FeCd3Se4 (P-42m)

This crystal was derived from MnHg3Se4 (P-43m; itself a constructed crystal) by replacing Hg by Cd, then replacing Mn by Fe.

Method
Our DFT code relaxed the cell in PBEsol, with our DFT code's soft PAW datasets, plane waves to 420 eV, Gaussian smearing of 0.1 eV. That geometry also served for HLE17 (VASP). A copy was also relaxed with the machine-learned potential MACE-MPA-0.

Computing times, on virtual CPUs of a shared AMD EPYC server
Method | k-points | One run
PBEsol (our DFT code) | 6×6×3 | 91 s on 2 CPUs
HLE17 (VASP) | 6×6×3 | not given
r2SCAN (our DFT code) | 6×6×3 | 88 s on 2 CPUs
HSE06 (our DFT code) | 6×6×3 | 1.7 min on 16 CPUs
MACE-MPA-0 | n/a | under 1 s on 1 CPU
PBEsol+DMFT (w2dynamics) | 6×6×6 | not given
One run is the wall time to compute the 16-atom cell from scratch, at fixed geometry with those k-points, plus any analysis of its bands, orbitals and charges, which differs between methods. DMFT's k-points and times are for primitive cells, which can have fewer atoms, and one run covers its bands and all the iterations of its loop.

To within 0.02 Å, the relaxed crystal has the higher symmetry P-43m. In a test of crystals so near a higher symmetry, about one in twenty had stopped over 1 meV per atom short of its minimum. HLE17 is the meta-GGA TPSS with its exchange raised by a quarter and its correlation halved, for band gaps. Bulk FeCd3Se4 was computed with one antiparallel order, which can lower its symmetry. At its relaxed geometry under PBEsol, the parallel order ends within 15 meV per magnetic atom, so the true order is left open. A review of the runs doubts the band gap from r2SCAN (our DFT code) and HSE06 (our DFT code), as this method may have relaxed the cell to another structure than the given one.

Properties
Method | Band gap (eV) | Formation energy (eV/atom) | Volume per atom (Å³) | Bulk modulus (GPa)
PBEsol | 0.00 | −0.384 | 26.27 | n/a
MACE-MPA-0 | n/a | −0.441 | 28.22 | 42
HLE17 | 0.50 | n/a | n/a | n/a

It has no band gap in PBEsol, and the states at the Fermi level are mainly Fe d. The hybrid HSE06 in our DFT code disagrees on the formation energy, giving −0.738 eV/atom. r2SCAN in our DFT code disagrees on the formation energy, giving −0.628 eV/atom. Local-orbital LDA in the program CP2K has no result, as it didn't converge within the allowed steps. Dynamical mean-field theory (PBEsol+DMFT in w2dynamics; U = 6.6 eV and J = 0.82 eV on Fe d; a static U of 3 eV on Se p) describes the paramagnet at 600 K. Such results depend on U and J, and a gap is typically 0.6 eV off. The paramagnet is an insulator, whose gap is set by a wide band with few states. It has a gap of about 0.4 eV and unscreened d moments of up to 3.8 μB.

Stability
At 0 K, PBEsol finds no imaginary vibration at the zone centre.

Structure
data_FeCd3Se4
_symmetry_space_group_name_H-M 'P-42m'
_symmetry_Int_Tables_number 111
_cell_length_a 5.95
_cell_length_b 5.95
_cell_length_c 5.936
_cell_angle_alpha 90
_cell_angle_beta 90
_cell_angle_gamma 90
loop_
_atom_site_label
_atom_site_fract_x
_atom_site_fract_y
_atom_site_fract_z
Fe1 0 0 0
Se1 0.2337 0.2337 0.7662
Cd1 0 0.5 0.5
Cd2 0.5 0.5 0